Relaxed structures from a DFT study of interstitial H at the perfect basal screw dislocation in AlN (P63mc)

They can include metastable forms and reference structures, such as a clean host or a free molecule. Learned potentials proposed many of the starting structures, and made any amorphous part.

The defect in the dipole's cell (Al288HN288, charge -3), relaxed in r2SCAN:
577
Lattice="16.2484 -14.9327 1.5532 16.1962 14.9327 -1.5536 0 0 12.4276" pbc="T T T"
N 22.704 7.215 -0.575
Al 10.125 7.77 -0.614
Al 11.915 10.272 -0.486
Al 11.941 5.289 -0.382
Al 22.722 5.294 -0.439
N 11.922 7.183 -0.446
Al 15.518 7.786 -0.353
Al 20.924 7.784 -0.428
N 15.515 9.681 -0.375
N 20.92 9.688 -0.434
Al 17.31 10.269 -0.355
N 15.531 4.702 -0.256
N 20.92 4.723 -0.279
N 17.31 7.199 -0.338
N 17.307 12.165 -0.301
Al 15.508 12.758 -0.298
Al 17.326 5.3 -0.248
N 11.927 2.188 -0.145
N 17.315 2.216 -0.05
N 22.715 2.185 -0.108
Al 15.533 2.803 -0.093
Al 20.968 2.812 -0.084
N 15.562 -0.28 0.147
Al 17.355 0.318 0.14
N 25.459 2.232 0.106
Al 29.132 2.836 0.085
Al 11.959 0.283 0.173
N 3.779 2.197 0.164
N 17.365 -2.765 0.31
Al 15.573 -2.176 0.28
N 20.926 -0.295 0.26
N 11.968 -2.792 0.365
Al 20.964 -2.182 0.415
N 10.199 -0.317 0.359
Al 22.714 0.323 0.366
Al 10.177 -2.209 0.506
Al 7.444 2.776 0.508
N 10.175 -5.276 0.628
Al 22.762 -4.686 0.631
N 22.737 -2.813 0.628
N 7.444 4.67 0.57
Al 25.452 5.35 0.631
N 26.376 -5.272 0.894
Al 6.532 -4.687 0.95
Al 9.227 5.266 0.945
N 9.216 7.16 0.924
Al 23.633 7.787 0.93
N 6.515 -2.776 0.968
Al 26.368 -2.156 0.953
N 26.397 -0.284 1.006
N 28.167 -2.775 1.135
N 23.698 4.706 1.098
N 20.002 7.204 1.142
Al 12.823 7.784 1.114
N 12.822 9.675 1.081
Al 20.013 10.261 1.132
Al 4.724 -2.205 1.173
N 9.178 2.178 1.243
N 12.843 4.689 1.2
N 14.617 7.191 1.201
Al 18.215 7.784 1.206
N 18.212 9.683 1.194
Al 14.611 10.273 1.177
N 14.611 12.164 1.24
Al 6.48 0.31 1.299
Al 28.153 0.315 1.28
N 18.219 4.713 1.318
Al 14.632 5.294 1.277
Al 20.019 5.301 1.256
Al 18.21 12.748 1.261
N 4.714 -0.304 1.362
N 31.769 -0.28 1.383
Al 1.109 0.309 1.431
Al 23.825 2.741 1.355
Al 12.838 2.795 1.394
N 14.623 2.205 1.474
N 20.002 2.217 1.495
Al 18.231 2.811 1.479
N 14.705 -12.72 1.612
N 28.228 2.219 1.588
Al 26.475 2.859 1.597
Al 18.248 -12.13 1.668
N 12.875 -0.297 1.743
N 18.242 -0.279 1.723
Al 14.656 0.304 1.682
N 18.273 -10.231 1.816
Al 14.71 -9.619 1.821
N 14.673 -2.767 1.848
Al 20.038 0.326 1.763
Al 4.684 2.799 1.762
N 12.945 -10.201 1.874
Al 20.061 -9.64 1.913
N 14.694 -7.722 1.902
Al 18.272 -7.148 1.924
N 18.269 -5.256 1.927
Al 14.679 -4.661 1.917
Al 12.873 -2.196 1.89
Al 18.266 -2.173 1.861
Al 9.222 0.26 1.905
N 6.436 2.166 1.926
N 20.062 -7.75 2.013
Al 12.894 -7.127 1.973
N 12.89 -5.238 2.001
Al 20.067 -4.668 2.003
N 20.047 -2.78 1.965
N 23.676 -0.284 2.01
N 9.239 -2.781 2.106
N 26.437 4.736 2.082
Al 6.511 5.261 2.112
N 9.228 -7.688 2.189
Al 23.673 -7.173 2.232
N 23.677 -5.283 2.205
Al 9.253 -4.695 2.194
Al 23.666 -2.166 2.169
Al 25.465 -4.659 2.428
N 7.449 -5.237 2.494
N 25.453 -2.771 2.478
Al 7.453 -2.205 2.509
Al 25.44 0.336 2.549
N 10.157 4.674 2.549
N 22.709 7.187 2.507
Al 10.126 7.767 2.491
Al 22.73 5.263 2.63
Al 11.909 10.276 2.623
N 3.807 -2.773 2.729
Al 29.056 -2.166 2.721
N 7.499 -0.302 2.712
Al 11.94 5.286 2.724
N 11.921 7.178 2.66
Al 20.924 7.774 2.673
N 15.516 9.68 2.732
N 20.924 9.681 2.671
N 29.075 -0.278 2.837
N 25.349 2.23 2.848
Al 10.153 2.79 2.784
N 15.528 4.702 2.85
N 20.919 4.719 2.812
N 17.308 7.198 2.767
Al 15.517 7.785 2.754
Al 17.31 10.269 2.752
N 17.306 12.165 2.806
Al 15.507 12.761 2.81
Al 17.322 5.299 2.857
N 2.016 -0.286 2.962
Al 3.8 0.307 2.962
Al 30.849 0.315 2.951
N 11.927 2.19 2.962
N 22.648 2.185 3.005
Al 15.529 2.803 3.011
Al 20.92 2.81 3.02
N 17.311 2.216 3.051
N 17.357 -12.726 3.198
Al 15.572 -12.124 3.195
Al 17.346 0.317 3.249
Al 29.068 2.816 3.191
N 15.556 -0.281 3.255
Al 11.96 0.287 3.281
N 3.776 2.198 3.273
N 15.598 -10.225 3.359
Al 12 -9.609 3.444
Al 17.378 -9.634 3.381
N 17.359 -2.767 3.419
Al 15.569 -2.177 3.389
N 20.927 -0.296 3.357
N 20.965 -10.237 3.466
N 11.981 -7.71 3.523
N 17.376 -7.739 3.469
Al 15.582 -7.143 3.46
N 15.579 -5.249 3.472
Al 17.372 -4.66 3.473
N 11.97 -2.784 3.474
Al 20.961 -2.181 3.521
N 10.199 -0.311 3.468
Al 22.715 0.336 3.468
Al 20.971 -7.16 3.584
N 20.972 -5.267 3.572
Al 11.972 -4.679 3.561
Al 10.177 -2.202 3.615
Al 7.444 2.778 3.615
Al 10.17 -7.151 3.709
N 10.177 -5.247 3.742
Al 22.767 -4.659 3.732
N 22.749 -2.769 3.715
N 7.444 4.672 3.678
Al 25.435 5.274 3.681
N 22.757 -7.779 3.755
N 26.376 -5.278 3.997
N 9.215 7.16 4.031
Al 23.639 7.759 4.024
Al 6.527 -4.67 4.064
N 6.513 -2.766 4.08
Al 26.351 -2.124 4.079
N 26.363 -0.248 4.125
Al 9.227 5.267 4.053
N 28.154 -2.767 4.25
N 23.66 4.704 4.178
N 20.002 7.204 4.243
Al 12.824 7.779 4.219
N 12.824 9.667 4.182
Al 20.013 10.259 4.238
Al 4.721 -2.199 4.282
N 12.842 4.69 4.308
N 14.618 7.189 4.308
Al 18.214 7.784 4.311
N 18.212 9.683 4.3
Al 14.61 10.274 4.282
N 14.611 12.166 4.346
Al 6.479 0.314 4.406
Al 28.119 0.309 4.404
N 9.177 2.18 4.352
N 18.217 4.715 4.421
Al 14.632 5.293 4.384
Al 20.019 5.304 4.355
Al 18.21 12.749 4.367
N 4.713 -0.3 4.47
N 31.764 -0.277 4.491
Al 1.103 0.311 4.538
Al 23.678 2.748 4.461
Al 12.838 2.796 4.502
N 14.623 2.206 4.581
N 19.977 2.218 4.599
Al 26.255 2.72 4.576
Al 18.213 2.812 4.586
N 14.666 -12.719 4.72
N 28.116 2.211 4.684
Al 18.244 -12.13 4.78
N 18.239 -0.281 4.827
Al 14.657 0.306 4.791
N 18.275 -10.232 4.926
Al 14.681 -9.634 4.924
N 12.876 -0.293 4.852
Al 20.033 0.325 4.867
Al 4.683 2.801 4.868
N 12.903 -10.22 4.968
Al 20.061 -9.64 5.02
N 14.68 -7.734 5.006
Al 18.272 -7.149 5.032
N 18.27 -5.257 5.033
Al 14.674 -4.668 5.025
N 14.669 -2.771 4.957
Al 12.874 -2.19 4.999
Al 18.265 -2.174 4.968
Al 9.222 0.264 5.014
N 6.435 2.168 5.032
N 20.062 -7.75 5.118
Al 12.877 -7.156 5.08
N 12.884 -5.257 5.105
Al 20.067 -4.668 5.111
N 20.047 -2.78 5.07
N 23.666 -0.251 5.112
N 26.376 4.631 5.142
N 9.234 -2.772 5.214
Al 6.51 5.262 5.221
N 9.24 -7.742 5.268
Al 23.67 -7.178 5.333
N 23.671 -5.292 5.299
Al 9.247 -4.678 5.306
Al 23.674 -2.136 5.285
Al 25.457 -4.671 5.526
N 7.452 -5.256 5.592
N 25.441 -2.796 5.574
Al 7.45 -2.194 5.619
N 22.706 7.188 5.603
Al 10.125 7.768 5.599
N 10.158 4.675 5.657
Al 22.724 5.273 5.738
Al 11.919 10.259 5.729
N 3.807 -2.775 5.835
Al 29.055 -2.161 5.833
N 7.498 -0.296 5.82
Al 25.392 0.575 5.792
Al 11.94 5.288 5.832
N 11.922 7.181 5.768
Al 20.922 7.775 5.777
N 15.515 9.68 5.838
N 20.924 9.681 5.776
Al 10.154 2.792 5.893
N 20.91 4.729 5.914
N 17.308 7.199 5.873
Al 15.517 7.785 5.86
Al 17.309 10.27 5.858
N 17.306 12.166 5.912
Al 15.508 12.762 5.915
N 29.072 -0.267 5.95
N 15.527 4.702 5.956
Al 17.321 5.301 5.962
N 2.016 -0.285 6.066
Al 3.799 0.309 6.068
Al 30.839 0.322 6.058
N 11.927 2.191 6.071
N 22.622 2.213 6.086
Al 15.527 2.804 6.12
Al 20.892 2.822 6.12
N 17.307 2.215 6.16
N 17.339 -12.725 6.305
Al 15.543 -12.126 6.302
Al 28.989 2.814 6.306
N 15.56 -0.282 6.363
Al 11.959 0.288 6.391
Al 17.354 0.316 6.361
N 3.773 2.2 6.378
N 15.588 -10.228 6.457
Al 11.951 -9.664 6.548
Al 17.37 -9.637 6.484
N 17.363 -2.766 6.529
Al 15.571 -2.178 6.497
N 20.915 -0.29 6.457
N 20.964 -10.235 6.573
N 11.96 -7.745 6.63
N 17.372 -7.741 6.573
Al 15.578 -7.147 6.561
N 15.58 -5.252 6.576
Al 17.373 -4.66 6.58
N 11.968 -2.785 6.577
Al 20.963 -2.177 6.625
N 10.199 -0.311 6.576
Al 22.7 0.339 6.576
Al 20.967 -7.164 6.692
N 20.964 -5.275 6.68
Al 11.968 -4.679 6.661
Al 10.176 -2.202 6.726
Al 7.444 2.777 6.722
Al 10.161 -7.16 6.804
N 10.174 -5.255 6.836
Al 22.76 -4.679 6.825
N 22.736 -2.807 6.796
N 7.444 4.672 6.785
Al 25.446 5.28 6.757
N 22.757 -7.777 6.863
N 26.374 -5.275 7.105
N 9.215 7.16 7.138
Al 23.638 7.759 7.126
Al 6.53 -4.677 7.168
N 6.514 -2.771 7.183
Al 26.366 -2.193 7.153
N 26.423 -0.367 7.191
Al 9.227 5.267 7.16
N 23.665 4.722 7.285
N 20.001 7.213 7.348
Al 12.825 7.78 7.33
N 12.825 9.667 7.298
Al 20.015 10.258 7.345
N 28.174 -2.799 7.354
Al 4.722 -2.201 7.387
N 25.148 1.844 7.401
N 12.844 4.69 7.416
N 14.62 7.189 7.416
Al 18.213 7.787 7.417
N 18.212 9.685 7.406
Al 14.611 10.273 7.39
Al 6.479 0.312 7.514
Al 28.112 0.318 7.524
N 9.177 2.18 7.459
N 18.212 4.716 7.525
Al 14.634 5.293 7.493
Al 20.01 5.315 7.461
N 14.613 12.165 7.453
Al 18.212 12.749 7.473
N 4.714 -0.301 7.574
N 31.766 -0.274 7.593
Al 1.104 0.312 7.642
Al 12.839 2.796 7.61
Al 23.583 2.798 7.579
N 14.624 2.206 7.691
N 19.976 2.224 7.709
Al 18.213 2.814 7.694
N 14.621 -12.712 7.824
Al 18.239 -12.129 7.881
N 18.254 -0.276 7.94
Al 14.657 0.305 7.898
N 28.124 2.233 7.873
N 18.269 -10.232 8.03
Al 14.676 -9.637 8.017
N 12.876 -0.297 7.959
Al 20.06 0.331 7.992
Al 4.684 2.801 7.973
N 12.903 -10.222 8.058
Al 20.057 -9.642 8.126
N 14.679 -7.734 8.107
Al 18.271 -7.148 8.137
N 18.272 -5.254 8.14
Al 14.674 -4.666 8.128
N 14.67 -2.77 8.063
Al 12.873 -2.196 8.107
Al 18.273 -2.169 8.077
Al 9.222 0.263 8.123
N 6.436 2.167 8.139
N 20.059 -7.754 8.225
Al 12.878 -7.145 8.169
N 12.884 -5.251 8.198
Al 20.071 -4.661 8.221
N 20.058 -2.769 8.184
N 23.571 -0.379 8.171
Al 26.358 2.949 8.206
N 26.482 4.852 8.179
N 9.229 -7.729 8.347
N 9.236 -2.785 8.321
Al 6.511 5.263 8.327
Al 23.671 -7.174 8.441
N 23.672 -5.285 8.408
Al 9.251 -4.7 8.418
Al 23.637 -2.206 8.38
Al 25.462 -4.665 8.642
Al 25.303 0.364 8.591
N 7.449 -5.256 8.696
N 25.444 -2.783 8.689
Al 7.452 -2.205 8.727
N 22.705 7.206 8.706
Al 10.127 7.766 8.705
N 10.158 4.675 8.764
Al 11.909 10.28 8.832
N 3.808 -2.775 8.941
Al 29.058 -2.163 8.93
N 7.498 -0.302 8.926
Al 11.941 5.286 8.94
Al 22.716 5.297 8.862
N 11.923 7.178 8.876
Al 20.923 7.777 8.887
N 15.517 9.68 8.946
N 20.921 9.683 8.885
Al 10.154 2.791 8.999
N 20.892 4.751 9.016
N 17.312 7.199 8.982
Al 15.52 7.785 8.968
Al 17.311 10.27 8.966
N 17.309 12.166 9.019
Al 15.511 12.761 9.02
N 29.083 -0.271 9.055
N 15.531 4.702 9.066
Al 17.328 5.3 9.074
N 2.018 -0.285 9.171
Al 3.802 0.307 9.174
Al 30.851 0.322 9.162
N 11.927 2.189 9.177
N 22.612 2.288 9.162
Al 15.532 2.804 9.23
Al 20.889 2.848 9.228
N 17.316 2.22 9.275
N 17.337 -12.723 9.405
Al 15.54 -12.122 9.393
Al 29.07 2.843 9.417
N 15.563 -0.279 9.469
Al 11.959 0.285 9.497
Al 17.356 0.32 9.466
N 3.776 2.199 9.482
N 15.579 -10.222 9.561
Al 12.023 -9.584 9.638
Al 17.365 -9.635 9.588
N 17.364 -2.765 9.634
Al 15.574 -2.176 9.601
N 20.98 -0.261 9.584
N 20.965 -10.235 9.679
N 12.003 -7.69 9.735
N 17.372 -7.74 9.678
Al 15.577 -7.145 9.663
N 15.579 -5.249 9.68
Al 17.373 -4.659 9.685
N 11.966 -2.796 9.683
Al 20.984 -2.149 9.739
N 10.199 -0.317 9.682
Al 22.851 0.404 9.709
Al 20.966 -7.167 9.797
N 20.965 -5.28 9.786
Al 11.961 -4.7 9.767
Al 10.176 -2.209 9.831
Al 7.445 2.777 9.829
N 25.471 3.13 9.786
Al 10.157 -7.231 9.922
N 10.171 -5.288 9.947
Al 22.76 -4.684 9.943
N 22.742 -2.813 9.936
N 7.444 4.672 9.892
Al 25.457 5.069 9.918
N 22.759 -7.775 9.97
H 24.435 1.143 9.995
N 26.377 -5.28 10.211
N 9.217 7.161 10.246
Al 23.659 7.711 10.243
Al 6.533 -4.692 10.28
N 6.516 -2.78 10.292
Al 26.351 -2.105 10.261
N 26.384 -0.205 10.294
Al 9.227 5.267 10.267
N 23.574 4.809 10.439
Al 12.824 7.784 10.433
N 12.822 9.675 10.397
N 28.151 -2.763 10.454
Al 4.725 -2.206 10.494
N 12.845 4.689 10.523
N 14.618 7.191 10.522
N 20.007 7.212 10.466
Al 18.217 7.785 10.527
N 18.212 9.683 10.514
Al 14.612 10.274 10.495
Al 20.013 10.259 10.452
Al 6.48 0.31 10.62
Al 28.14 0.351 10.607
N 9.178 2.178 10.564
Al 23.775 2.841 10.55
N 18.223 4.718 10.64
Al 14.634 5.294 10.599
Al 20.028 5.311 10.582
N 14.613 12.166 10.557
Al 18.211 12.748 10.581
N 4.715 -0.304 10.681
N 31.774 -0.276 10.699
Al 1.112 0.311 10.748
Al 12.839 2.795 10.717
N 14.624 2.205 10.797
N 20.004 2.233 10.83
Al 18.232 2.815 10.81
N 14.665 -12.71 10.935
Al 18.244 -12.129 10.982
N 18.257 -0.274 11.041
Al 14.657 0.303 11.003
N 28.208 2.252 10.966
N 18.27 -10.231 11.132
Al 14.687 -9.622 11.137
N 12.876 -0.301 11.064
Al 20.063 0.336 11.078
Al 4.684 2.8 11.08
N 12.904 -10.189 11.189
Al 20.058 -9.642 11.232
N 14.692 -7.724 11.219
Al 18.271 -7.148 11.242
N 18.271 -5.255 11.245
Al 14.679 -4.66 11.234
N 14.674 -2.766 11.168
Al 12.872 -2.202 11.21
Al 18.275 -2.169 11.179
Al 9.222 0.26 11.227
N 6.437 2.165 11.245
Al 26.486 3.009 11.226
N 20.059 -7.754 11.332
Al 12.895 -7.124 11.281
N 12.891 -5.236 11.312
Al 20.07 -4.664 11.321
N 20.057 -2.774 11.282
N 9.237 -2.791 11.427
N 23.659 -0.393 11.42
Al 6.511 5.263 11.434
N 9.245 -7.791 11.484
N 23.678 -5.283 11.522
Al 9.251 -4.713 11.518
Al 23.661 -2.217 11.515
N 26.483 4.889 11.548
Al 23.674 -7.174 11.55
Al 25.471 -4.663 11.742
N 7.453 -5.277 11.809
N 25.468 -2.78 11.79
Al 7.454 -2.207 11.83
Al 25.402 0.369 11.847
N 10.159 4.674 11.87
N 3.808 -2.774 12.048
Al 29.059 -2.162 12.031
N 7.499 -0.303 12.032
N 29.086 -0.272 12.149
Al 10.154 2.79 12.105
N 2.018 -0.286 12.281
Al 3.802 0.306 12.282
Al 30.862 0.316 12.266
N 17.359 -12.724 12.512
Al 15.573 -12.12 12.502
N 15.595 -10.22 12.671
Al 17.377 -9.633 12.696
N 20.965 -10.235 12.786
Al 12.029 -9.558 12.797
N 12.012 -7.673 12.846
N 17.377 -7.738 12.787
Al 15.584 -7.139 12.775
N 15.581 -5.245 12.789
Al 17.375 -4.658 12.791
Al 20.966 -7.166 12.903
N 20.965 -5.277 12.892
Al 11.966 -4.693 12.877
Al 10.164 -7.211 13.009
N 22.759 -7.774 13.078
